Relaxed structures: R-3c RhF3(10-14) on C2/m MgV2O6(001)

2 cells of RhF3(10-14) on 4 of MgV2O6(001), with [20-2-1] along [010]; the film is strained by −3.4% and −4.5% in the plane and +3.7% along its normal. The learned potential PET-MAD placed the film on the substrate, for up to three pairs of terminations. DFT then relaxed up to 6 Å on each side of the interface, with the rest of the substrate held and the rest of the film rigid, and the same atoms of each slab alone.

The interface (108 F, 12 Mg, 72 O, 36 Rh and 24 V atoms), relaxed in r2SCAN+rVV10:
252
Lattice="-6.9376 0 0 0 -9.2424 0 0 0 56" pbc="T T F"
O -5.202 -8.192 6.545
O -1.734 -8.192 6.545
O -6.937 -3.571 6.545
O -3.468 -3.571 6.545
V -6.934 -7.957 7.192
V -3.466 -7.957 7.192
V -5.2 -3.336 7.192
V -1.731 -3.336 7.192
O -6.933 -6.405 7.67
O -3.464 -6.405 7.67
O -5.199 -1.784 7.67
O -1.73 -1.784 7.67
O -6.934 -8.873 8.592
O -3.466 -8.873 8.592
O -5.2 -4.252 8.592
O -1.731 -4.252 8.592
Mg -3.472 -5.304 9.355
Mg -0.003 -5.304 9.355
Mg -5.207 -0.683 9.355
Mg -1.738 -0.683 9.355
O -5.202 -6.439 10.059
O -1.733 -6.439 10.059
O -6.936 -1.818 10.059
O -3.468 -1.818 10.059
O -5.202 -8.888 11.097
O -1.733 -8.888 11.097
O -6.936 -4.267 11.097
O -3.467 -4.267 11.097
V -5.202 -7.269 11.503
V -1.733 -7.269 11.503
V -6.936 -2.647 11.503
V -3.467 -2.647 11.503
O -3.469 -7.018 12.048
O 0 -7.018 12.048
O -5.203 -2.397 12.048
O -1.734 -2.397 12.048
O -5.203 -5.579 12.797
O -1.734 -5.579 12.797
O -3.469 -0.958 12.797
O 0 -0.958 12.797
V -3.469 -5.316 13.331
V 0 -5.316 13.331
V -5.203 -0.694 13.331
V -1.734 -0.694 13.331
O -5.203 -8.306 13.727
O -1.734 -8.306 13.727
O -3.469 -3.685 13.727
O 0 -3.685 13.727
O -3.469 -6.146 14.788
O 0 -6.146 14.788
O -5.203 -1.525 14.788
O -1.734 -1.525 14.788
Mg -5.203 -7.28 15.462
Mg -1.734 -7.28 15.462
Mg -3.469 -2.659 15.462
Mg 0 -2.659 15.462
O -3.469 -8.414 16.135
O 0 -8.414 16.135
O -5.203 -3.792 16.135
O -1.734 -3.792 16.135
O -5.203 -6.253 17.196
O -1.734 -6.253 17.196
O -3.469 -1.632 17.196
O 0 -1.632 17.196
V -5.203 -4.623 17.592
V -1.734 -4.623 17.592
V -3.469 -0.001 17.592
V 0 -0.001 17.592
O -5.203 -8.981 18.126
O -1.734 -8.981 18.126
O -3.469 -4.359 18.126
O 0 -4.359 18.126
O -3.469 -7.541 18.875
O 0 -7.541 18.875
O -5.203 -2.92 18.875
O -1.734 -2.92 18.875
V -5.199 -7.289 19.406
V -1.733 -7.3 19.445
V -0.005 -2.701 19.417
V -3.471 -2.648 19.424
O -5.18 -5.669 19.81
O -1.735 -5.706 19.944
O -6.923 -1.083 19.854
O -3.5 -1.043 19.862
O -1.715 -8.215 20.823
O -0.068 -3.582 20.815
O -5.179 -8.115 20.861
O -3.451 -3.493 20.864
Mg -6.87 -0.025 21.509
Mg -5.074 -4.716 21.569
Mg -1.729 -4.516 21.632
Mg -3.541 -9.201 21.657
O -2.057 -1.142 22.405
O -3.355 -5.494 22.521
O -6.487 -5.795 22.558
O -5.215 -0.884 22.617
O -5.611 -3.392 22.916
O -0.105 -8.217 23.107
O -3.011 -7.942 23.184
O -1.621 -3.467 23.365
V -6.669 -6.837 23.847
V -5.478 -2.076 23.808
V -1.965 -1.943 23.841
V -3.15 -6.479 23.866
O -0.274 -1.382 24.429
O -4.863 -6.847 24.549
O -1.351 -6.172 24.516
O -3.792 -2.331 24.481
F -3.488 -4.974 25.313
F -2.602 -0.478 25.254
F -6.129 -3.211 25.429
F -6.923 -7.973 25.587
F -1.896 -2.731 26.244
F -5.361 -0.841 26.247
F -2.575 -7.378 26.425
Rh -4.29 -6.375 26.428
F -6.038 -5.478 26.441
Rh -3.621 -1.754 26.366
Rh -0.151 -1.813 26.384
Rh -0.814 -6.468 26.47
F -4.54 -3.266 27.333
F -1.101 -0.298 27.335
F -4.912 -7.959 27.422
F -1.428 -4.821 27.388
F -3.673 -5.723 28.203
F -6.929 -2.522 28.25
F -3.453 -1.016 28.227
F -0.223 -7.056 28.261
Rh -4.285 -8.714 29.142
Rh -0.802 -8.727 29.134
F -2.543 -7.824 29.141
F -6.006 -4.977 29.133
Rh -4.263 -4.08 29.128
Rh -0.813 -4.089 29.136
F -2.533 -3.18 29.139
F -6.006 -0.38 29.139
F -5.028 -7.155 30.084
F -1.558 -5.646 30.084
F -4.959 -2.496 30.06
F -1.492 -1.075 30.059
F -0.384 -7.986 30.924
F -3.861 -4.829 30.924
F -0.384 -3.365 30.924
F -3.861 -0.208 30.924
F -2.839 -7.292 31.852
Rh -4.576 -6.404 31.857
Rh -1.106 -6.405 31.858
F -6.313 -5.515 31.862
F -2.839 -2.67 31.852
Rh -4.576 -1.783 31.857
Rh -1.106 -1.784 31.858
F -6.313 -0.894 31.862
F -5.291 -7.979 32.794
F -1.831 -4.825 32.79
F -5.291 -3.357 32.794
F -1.831 -0.204 32.79
F -0.714 -7.139 33.654
F -4.174 -5.675 33.654
F -0.714 -2.518 33.654
F -4.174 -1.054 33.654
Rh -4.897 -8.716 34.588
Rh -1.429 -8.715 34.587
F -3.166 -7.826 34.593
F -6.629 -4.981 34.583
Rh -4.897 -4.095 34.588
Rh -1.429 -4.093 34.587
F -3.166 -3.204 34.593
F -6.629 -0.36 34.583
F -5.622 -7.136 35.52
F -2.143 -5.668 35.525
F -5.622 -2.515 35.52
F -2.143 -1.047 35.525
F -1.026 -7.986 36.385
F -4.504 -4.829 36.385
F -1.026 -3.365 36.385
F -4.504 -0.208 36.385
F -3.482 -7.292 37.313
Rh -5.219 -6.404 37.318
Rh -1.749 -6.405 37.319
F -0.018 -5.515 37.323
F -3.482 -2.67 37.313
Rh -5.219 -1.783 37.318
Rh -1.749 -1.784 37.319
F -0.018 -0.894 37.323
F -5.933 -7.979 38.255
F -2.474 -4.825 38.251
F -5.933 -3.357 38.255
F -2.474 -0.204 38.251
F -1.357 -7.139 39.115
F -4.816 -5.675 39.115
F -1.357 -2.518 39.115
F -4.816 -1.054 39.115
Rh -5.539 -8.716 40.049
Rh -2.071 -8.715 40.048
F -0.334 -4.981 40.043
Rh -5.539 -4.095 40.049
Rh -2.071 -4.093 40.048
F -0.334 -0.36 40.043
F -3.809 -7.826 40.054
F -3.809 -3.204 40.054
F -6.264 -7.136 40.981
F -2.786 -5.668 40.986
F -6.264 -2.515 40.981
F -2.786 -1.047 40.986
F -1.669 -7.986 41.846
F -5.147 -4.829 41.846
F -1.669 -3.365 41.846
F -5.147 -0.208 41.846
F -4.124 -7.292 42.774
Rh -5.862 -6.404 42.779
Rh -2.392 -6.405 42.779
F -0.661 -5.515 42.784
F -4.124 -2.67 42.774
Rh -5.862 -1.783 42.779
Rh -2.392 -1.784 42.779
F -0.661 -0.894 42.784
F -6.576 -7.979 43.716
F -3.117 -4.825 43.712
F -6.576 -3.357 43.716
F -3.117 -0.204 43.712
F -1.991 -7.148 44.568
F -5.461 -5.665 44.567
F -1.991 -2.527 44.568
F -5.461 -1.044 44.567
Rh -6.163 -8.708 45.523
Rh -2.696 -8.723 45.52
F -4.429 -7.817 45.53
F -0.96 -4.992 45.529
Rh -6.163 -4.087 45.523
Rh -2.696 -4.101 45.52
F -4.429 -3.196 45.53
F -0.96 -0.37 45.529
F -6.876 -7.128 46.475
F -3.416 -5.679 46.473
F -6.876 -2.507 46.475
F -3.416 -1.058 46.473
F -2.279 -7.971 47.279
F -5.747 -4.843 47.281
F -2.279 -3.35 47.279
F -5.747 -0.221 47.281
Rh -6.525 -6.413 48.272
Rh -3.057 -6.4 48.269
Rh -6.525 -1.792 48.272
Rh -3.057 -1.779 48.269
F -4.779 -7.326 48.363
F -1.312 -5.491 48.373
F -4.779 -2.704 48.363
F -1.312 -0.87 48.373
F -0.284 -7.718 49.423
F -3.753 -5.108 49.437
F -0.284 -3.096 49.423
F -3.753 -0.487 49.437

The strained slab of R-3c RhF3(10-14) alone (108 F and 36 Rh atoms), relaxed in r2SCAN+rVV10:
144
Lattice="-6.9376 0 0 0 -9.2424 0 0 0 38.4" pbc="T T F"
F -6.699 -7.794 7.181
F -3.234 -5.062 7.18
F -6.699 -3.173 7.181
F -3.234 -0.439 7.181
F -2.216 -7.339 8.226
F -5.685 -5.518 8.229
F -2.216 -2.717 8.226
F -5.684 -0.896 8.229
Rh -3.937 -6.413 8.289
Rh -0.469 -6.444 8.289
Rh -3.937 -1.791 8.288
Rh -0.468 -1.823 8.289
F -4.714 -7.998 9.252
F -1.246 -4.859 9.253
F -4.713 -3.376 9.253
F -1.246 -0.238 9.253
F -0.107 -7.144 10.063
F -3.575 -5.715 10.063
F -0.106 -2.522 10.063
F -3.575 -1.093 10.063
Rh -4.29 -8.748 11.005
Rh -0.82 -8.732 11.005
F -2.557 -7.839 11.005
F -6.026 -5.022 11.003
Rh -4.29 -4.127 11.005
Rh -0.82 -4.111 11.005
F -2.557 -3.218 11.005
F -6.026 -0.401 11.003
F -4.995 -7.173 11.952
F -1.524 -5.687 11.953
F -4.995 -2.551 11.952
F -1.524 -1.065 11.953
F -0.392 -8.011 12.809
F -3.87 -4.854 12.809
F -0.392 -3.39 12.809
F -3.87 -0.233 12.809
F -2.847 -7.316 13.737
Rh -4.584 -6.429 13.742
Rh -1.115 -6.43 13.742
F -6.322 -5.54 13.747
F -2.847 -2.695 13.737
Rh -4.584 -1.808 13.742
Rh -1.115 -1.809 13.742
F -6.322 -0.919 13.747
F -5.299 -8.003 14.679
F -1.84 -4.85 14.674
F -5.299 -3.382 14.679
F -1.84 -0.229 14.674
F -0.722 -7.164 15.539
F -4.182 -5.7 15.539
F -0.722 -2.543 15.539
F -4.182 -1.079 15.539
Rh -4.905 -8.741 16.473
Rh -1.437 -8.739 16.472
F -3.174 -7.85 16.478
F -6.637 -5.006 16.467
Rh -4.905 -4.12 16.473
Rh -1.437 -4.118 16.472
F -3.174 -3.229 16.478
F -6.637 -0.385 16.467
F -5.63 -7.161 17.405
F -2.151 -5.693 17.41
F -5.63 -2.54 17.405
F -2.151 -1.072 17.41
F -1.035 -8.011 18.27
F -4.512 -4.854 18.269
F -1.035 -3.39 18.27
F -4.512 -0.233 18.269
F -3.49 -7.316 19.198
Rh -5.227 -6.429 19.202
Rh -1.758 -6.43 19.203
F -0.027 -5.54 19.208
F -3.49 -2.695 19.198
Rh -5.227 -1.808 19.202
Rh -1.758 -1.809 19.203
F -0.027 -0.919 19.208
F -5.942 -8.003 20.14
F -2.482 -4.85 20.135
F -5.942 -3.382 20.14
F -2.482 -0.229 20.135
F -1.365 -7.164 21
F -4.825 -5.7 21
F -1.365 -2.543 21
F -4.825 -1.079 21
Rh -5.548 -8.741 21.934
Rh -2.08 -8.739 21.933
F -3.817 -7.85 21.939
F -0.343 -5.006 21.928
Rh -5.548 -4.12 21.934
Rh -2.08 -4.118 21.933
F -3.817 -3.229 21.939
F -0.343 -0.385 21.928
F -6.273 -7.161 22.866
F -2.794 -5.693 22.871
F -6.273 -2.54 22.866
F -2.794 -1.072 22.871
F -1.677 -8.011 23.731
F -5.155 -4.854 23.73
F -1.677 -3.39 23.731
F -5.155 -0.233 23.73
F -4.133 -7.316 24.659
Rh -5.87 -6.429 24.663
Rh -2.4 -6.43 24.664
F -0.669 -5.54 24.669
F -4.133 -2.695 24.659
Rh -5.87 -1.808 24.663
Rh -2.4 -1.809 24.664
F -0.669 -0.919 24.669
F -6.584 -8.003 25.601
F -3.125 -4.85 25.596
F -6.584 -3.382 25.601
F -3.125 -0.229 25.596
F -2 -7.173 26.453
F -5.469 -5.69 26.452
F -2 -2.552 26.453
F -5.469 -1.069 26.452
Rh -6.171 -8.733 27.407
Rh -2.704 -8.748 27.405
F -4.437 -7.842 27.415
F -0.968 -5.016 27.414
Rh -6.171 -4.112 27.407
Rh -2.704 -4.126 27.405
F -4.437 -3.221 27.415
F -0.968 -0.395 27.414
F -6.884 -7.153 28.36
F -3.424 -5.704 28.358
F -6.884 -2.532 28.36
F -3.424 -1.083 28.358
F -2.287 -7.996 29.164
F -5.755 -4.867 29.166
F -2.287 -3.375 29.164
F -5.755 -0.246 29.166
F -4.787 -7.351 30.248
Rh -6.533 -6.438 30.156
Rh -3.065 -6.425 30.153
F -4.787 -2.729 30.248
Rh -6.533 -1.817 30.156
Rh -3.065 -1.804 30.153
F -1.32 -5.516 30.258
F -1.32 -0.895 30.258
F -0.293 -7.742 31.308
F -3.761 -5.133 31.322
F -0.293 -3.121 31.308
F -3.761 -0.512 31.322

The interface (108 F, 12 Mg, 72 O, 36 Rh and 24 V atoms), relaxed in r2SCAN+rVV10:
252
Lattice="-6.9376 0 0 0 -9.2424 0 0 0 57.6" pbc="T T F"
O -5.202 -8.192 7.149
O -1.734 -8.192 7.149
O -6.937 -3.571 7.149
O -3.468 -3.571 7.149
V -6.934 -7.957 7.796
V -3.466 -7.957 7.796
V -5.2 -3.336 7.796
V -1.731 -3.336 7.796
O -6.933 -6.405 8.274
O -3.464 -6.405 8.274
O -5.199 -1.784 8.274
O -1.73 -1.784 8.274
O -6.934 -8.873 9.196
O -3.466 -8.873 9.196
O -5.2 -4.252 9.196
O -1.731 -4.252 9.196
Mg -3.472 -5.304 9.959
Mg -0.003 -5.304 9.959
Mg -5.207 -0.683 9.959
Mg -1.738 -0.683 9.959
O -5.202 -6.439 10.663
O -1.733 -6.439 10.663
O -6.936 -1.818 10.663
O -3.468 -1.818 10.663
O -5.202 -8.888 11.7
O -1.733 -8.888 11.7
O -6.936 -4.267 11.7
O -3.467 -4.267 11.7
V -5.202 -7.269 12.107
V -1.733 -7.269 12.107
V -6.936 -2.647 12.107
V -3.467 -2.647 12.107
O -3.469 -7.018 12.652
O 0 -7.018 12.652
O -5.203 -2.397 12.652
O -1.734 -2.397 12.652
O -5.203 -5.579 13.401
O -1.734 -5.579 13.401
O -3.469 -0.958 13.401
O 0 -0.958 13.401
V -3.469 -5.316 13.934
V 0 -5.316 13.934
V -5.203 -0.694 13.934
V -1.734 -0.694 13.934
O -5.203 -8.306 14.33
O -1.734 -8.306 14.33
O -3.469 -3.685 14.33
O 0 -3.685 14.33
O -3.469 -6.146 15.392
O 0 -6.146 15.392
O -5.203 -1.525 15.392
O -1.734 -1.525 15.392
Mg -5.203 -7.28 16.065
Mg -1.734 -7.28 16.065
Mg -3.469 -2.659 16.065
Mg 0 -2.659 16.065
O -3.469 -8.414 16.739
O 0 -8.414 16.739
O -5.203 -3.792 16.739
O -1.734 -3.792 16.739
O -5.203 -6.253 17.8
O -1.734 -6.253 17.8
O -3.469 -1.632 17.8
O 0 -1.632 17.8
V -5.203 -4.623 18.196
V -1.734 -4.623 18.196
V -3.469 -0.001 18.196
V 0 -0.001 18.196
O -5.203 -8.981 18.73
O -1.734 -8.981 18.73
O -3.469 -4.359 18.73
O 0 -4.359 18.73
O -3.469 -7.541 19.478
O 0 -7.541 19.478
O -5.203 -2.92 19.478
O -1.734 -2.92 19.478
V -5.204 -7.284 20.008
V -1.733 -7.29 20.028
V -3.468 -2.667 20.015
V -0.001 -2.671 20.025
O -5.212 -5.667 20.431
O -3.45 -1.049 20.437
O -1.735 -5.678 20.464
O -0.01 -1.056 20.453
O -5.208 -8.137 21.435
O -3.462 -3.511 21.448
O -1.735 -8.144 21.459
O -0.001 -3.52 21.458
Mg -3.459 -9.238 22.149
Mg -5.224 -4.63 22.149
Mg -6.882 -9.24 22.172
Mg -1.774 -4.611 22.197
O -5.148 -1.128 22.895
O -3.523 -5.679 22.971
O -0.064 -5.629 23.054
O -1.653 -0.908 23.166
O -6.882 -8.023 23.743
O -3.687 -8.126 23.757
O -5.069 -3.559 23.795
O -1.706 -3.345 23.753
V -5.102 -2.014 24.315
V -3.575 -6.617 24.356
V -0.075 -6.571 24.434
V -1.624 -1.911 24.493
O -1.893 -6.885 25.024
O -6.725 -2.138 25.135
O -3.451 -2.02 25.179
F -5.515 -0.065 25.247
O -5.224 -6.592 25.266
F -0.308 -4.749 25.411
F -2.989 -4.825 25.485
F -1.408 -0.209 25.74
Rh -5.549 -8.044 26.71
Rh -2.101 -7.933 26.745
F -0.324 -7.1 26.739
F -4.931 -4.294 26.737
Rh -6.657 -3.442 26.708
Rh -3.22 -3.342 26.723
F -1.465 -2.51 26.715
F -3.793 -8.851 26.776
F -3.055 -6.432 27.675
F -6.506 -0.23 27.749
F -3.533 -1.761 27.847
F -0.094 -4.896 27.939
F -2.439 -4.099 28.431
F -5.832 -2.584 28.358
F -5.426 -7.095 28.495
F -2.009 -8.778 28.561
F -1.113 -6.59 29.54
Rh -2.85 -5.68 29.512
F -4.596 -4.767 29.537
F -1.118 -1.959 29.471
Rh -6.302 -1.058 29.512
Rh -2.852 -1.049 29.541
Rh -6.321 -5.678 29.56
F -4.578 -0.138 29.568
F -0.04 -8.718 30.472
F -3.497 -7.28 30.468
F -0.132 -4.127 30.502
F -3.575 -2.615 30.488
F -5.887 -6.424 31.329
F -2.41 -4.96 31.33
F -5.887 -1.803 31.329
F -2.41 -0.339 31.33
F -4.865 -8.887 32.258
Rh -6.602 -7.999 32.262
Rh -3.132 -8.001 32.263
F -1.402 -7.11 32.268
F -4.865 -4.266 32.258
Rh -6.602 -3.378 32.262
Rh -3.132 -3.38 32.263
F -1.402 -2.489 32.268
F -3.858 -6.421 33.195
F -0.379 -4.953 33.2
F -3.858 -1.8 33.195
F -0.379 -0.332 33.2
F -2.74 -8.735 34.06
F -6.2 -7.271 34.06
F -2.74 -4.114 34.06
F -6.2 -2.65 34.06
F -1.718 -6.576 34.988
Rh -6.923 -5.69 34.994
Rh -3.455 -5.689 34.993
F -5.192 -4.8 34.999
F -1.718 -1.955 34.988
Rh -6.923 -1.069 34.994
Rh -3.455 -1.068 34.993
F -5.192 -0.179 34.999
F -0.71 -8.732 35.926
F -4.169 -7.263 35.931
F -0.71 -4.11 35.926
F -4.169 -2.642 35.931
F -6.53 -6.424 36.79
F -3.052 -4.96 36.791
F -6.53 -1.803 36.79
F -3.052 -0.339 36.791
F -5.508 -8.887 37.719
Rh -3.775 -8.001 37.724
Rh -0.307 -7.999 37.723
F -2.045 -7.11 37.729
F -5.508 -4.266 37.719
Rh -3.775 -3.38 37.724
Rh -0.307 -3.378 37.723
F -2.045 -2.489 37.729
F -4.5 -6.421 38.656
F -1.022 -4.953 38.661
F -4.5 -1.8 38.656
F -1.022 -0.332 38.661
F -3.383 -8.735 39.521
F -6.843 -7.271 39.521
F -3.383 -4.114 39.521
F -6.843 -2.65 39.521
F -2.36 -6.576 40.449
F -2.36 -1.955 40.449
Rh -4.098 -5.689 40.454
Rh -0.628 -5.69 40.455
F -5.835 -4.8 40.459
Rh -4.098 -1.068 40.454
Rh -0.628 -1.069 40.455
F -5.835 -0.179 40.459
F -1.353 -8.732 41.387
F -4.812 -7.263 41.392
F -1.353 -4.11 41.387
F -4.812 -2.642 41.392
F -0.235 -6.424 42.251
F -3.695 -4.96 42.252
F -0.235 -1.803 42.251
F -3.695 -0.339 42.252
F -6.151 -8.887 43.18
Rh -4.418 -8.001 43.185
Rh -0.95 -7.999 43.184
F -2.687 -7.11 43.19
F -6.151 -4.266 43.18
Rh -4.418 -3.38 43.185
Rh -0.95 -3.378 43.184
F -2.687 -2.489 43.19
F -5.143 -6.421 44.117
F -1.665 -4.953 44.122
F -5.143 -1.8 44.117
F -1.665 -0.332 44.122
F -4.013 -8.733 44.975
F -0.558 -7.264 44.973
F -4.013 -4.112 44.975
F -0.558 -2.643 44.973
F -3.013 -6.584 45.946
Rh -4.751 -5.686 45.915
Rh -1.273 -5.694 45.925
F -6.484 -4.793 45.912
F -3.013 -1.963 45.946
Rh -4.751 -1.065 45.915
Rh -1.273 -1.073 45.925
F -6.484 -0.172 45.912
F -5.449 -7.267 46.836
F -5.449 -2.646 46.836
F -2.01 -8.749 46.875
F -2.01 -4.128 46.875
F -0.867 -6.462 47.69
F -4.384 -4.973 47.741
F -0.867 -1.841 47.69
F -4.384 -0.351 47.741
F -6.796 -8.959 48.705
Rh -1.615 -8.068 48.671
Rh -5.064 -8.017 48.689
F -6.796 -4.338 48.705
Rh -5.064 -3.396 48.689
Rh -1.615 -3.447 48.671
F -3.329 -7.123 48.786
F -3.329 -2.502 48.786
F -2.192 -4.833 49.779
F -2.192 -0.212 49.779
F -4.904 -8.629 50.436
F -4.904 -4.008 50.436

The strained slab of R-3c RhF3(10-14) alone (108 F and 36 Rh atoms), relaxed in r2SCAN+rVV10:
144
Lattice="-6.9376 0 0 0 -9.2424 0 0 0 40.32" pbc="T T F"
F -6.123 -8.599 7.463
F -6.122 -3.978 7.463
F -1.886 -4.875 8.174
F -1.886 -0.253 8.174
F -4.226 -8.964 9.226
Rh -2.475 -8.076 9.24
Rh -5.949 -8.017 9.22
F -0.757 -7.136 9.162
F -4.225 -4.344 9.226
Rh -2.475 -3.456 9.24
Rh -5.948 -3.396 9.22
F -0.756 -2.515 9.162
F -3.219 -6.456 10.203
F -6.64 -4.951 10.152
F -3.219 -1.835 10.204
F -6.641 -0.33 10.152
F -2.084 -8.728 11.022
F -2.084 -4.107 11.022
F -5.581 -7.274 11.077
F -5.58 -2.653 11.077
F -1.072 -6.578 11.945
F -1.072 -1.956 11.945
Rh -6.274 -5.677 11.972
Rh -2.811 -5.687 11.961
F -4.54 -4.785 11.99
Rh -6.274 -1.056 11.972
Rh -2.811 -1.065 11.962
F -4.54 -0.164 11.99
F -0.075 -8.72 12.909
F -3.523 -7.254 12.908
F -0.076 -4.098 12.909
F -3.523 -2.632 12.908
F -5.882 -6.415 13.764
F -2.404 -4.951 13.764
F -5.882 -1.794 13.764
F -2.404 -0.33 13.764
F -4.859 -8.877 14.692
Rh -6.597 -7.99 14.697
Rh -3.127 -7.991 14.698
F -1.396 -7.101 14.702
F -4.859 -4.256 14.692
Rh -6.597 -3.369 14.697
Rh -3.127 -3.37 14.698
F -1.396 -2.48 14.702
F -3.852 -6.411 15.63
F -0.374 -4.943 15.635
F -3.852 -1.79 15.63
F -0.374 -0.322 15.635
F -2.735 -8.726 16.494
F -6.194 -7.261 16.495
F -2.735 -4.104 16.494
F -6.194 -2.64 16.495
F -1.712 -6.567 17.423
Rh -6.917 -5.681 17.428
Rh -3.449 -5.679 17.427
F -5.186 -4.79 17.433
F -1.712 -1.946 17.423
Rh -6.917 -1.06 17.428
Rh -3.449 -1.058 17.427
F -5.186 -0.169 17.433
F -0.705 -8.722 18.36
F -4.164 -7.254 18.365
F -0.705 -4.101 18.36
F -4.164 -2.633 18.365
F -6.525 -6.415 19.225
F -3.047 -4.951 19.225
F -6.525 -1.794 19.225
F -3.047 -0.33 19.225
F -5.502 -8.877 20.153
Rh -3.77 -7.991 20.159
Rh -0.302 -7.99 20.158
F -2.039 -7.101 20.163
F -5.502 -4.256 20.153
Rh -3.77 -3.37 20.159
Rh -0.302 -3.369 20.158
F -2.039 -2.48 20.163
F -4.495 -6.411 21.091
F -1.016 -4.943 21.096
F -4.495 -1.79 21.091
F -1.016 -0.322 21.096
F -3.377 -8.726 21.955
F -6.837 -7.261 21.956
F -3.377 -4.104 21.955
F -6.837 -2.64 21.956
F -2.355 -6.567 22.884
Rh -4.092 -5.679 22.888
Rh -0.622 -5.681 22.889
F -5.829 -4.79 22.894
F -2.355 -1.946 22.884
Rh -4.092 -1.058 22.888
Rh -0.622 -1.06 22.889
F -5.829 -0.169 22.894
F -1.347 -8.722 23.821
F -4.806 -7.254 23.826
F -1.347 -4.101 23.821
F -4.806 -2.633 23.826
F -0.23 -6.415 24.686
F -3.69 -4.951 24.686
F -0.23 -1.794 24.686
F -3.69 -0.33 24.686
F -6.145 -8.877 25.614
Rh -4.413 -7.991 25.62
Rh -0.945 -7.99 25.619
F -2.682 -7.101 25.624
F -6.145 -4.256 25.614
Rh -4.413 -3.37 25.62
Rh -0.945 -3.369 25.619
F -2.682 -2.48 25.624
F -5.138 -6.411 26.552
F -1.659 -4.943 26.556
F -5.138 -1.79 26.552
F -1.659 -0.322 26.556
F -4.008 -8.724 27.409
F -0.553 -7.254 27.407
F -4.008 -4.103 27.409
F -0.553 -2.633 27.407
Rh -4.746 -5.676 28.349
F -6.479 -4.783 28.346
Rh -4.746 -1.055 28.349
F -6.479 -0.162 28.346
F -3.007 -6.575 28.38
Rh -1.267 -5.684 28.36
F -3.007 -1.954 28.38
Rh -1.267 -1.063 28.36
F -2.005 -8.739 29.309
F -5.443 -7.258 29.27
F -2.005 -4.118 29.309
F -5.443 -2.637 29.27
F -0.862 -6.452 30.124
F -0.862 -1.831 30.124
F -4.379 -4.963 30.175
F -4.379 -0.342 30.175
F -6.79 -8.95 31.14
Rh -1.609 -8.059 31.105
Rh -5.059 -8.007 31.124
F -6.79 -4.329 31.14
Rh -5.059 -3.386 31.124
Rh -1.609 -3.437 31.105
F -3.323 -7.114 31.22
F -3.323 -2.493 31.22
F -2.186 -4.823 32.214
F -2.186 -0.202 32.214
F -4.898 -8.619 32.871
F -4.898 -3.998 32.871
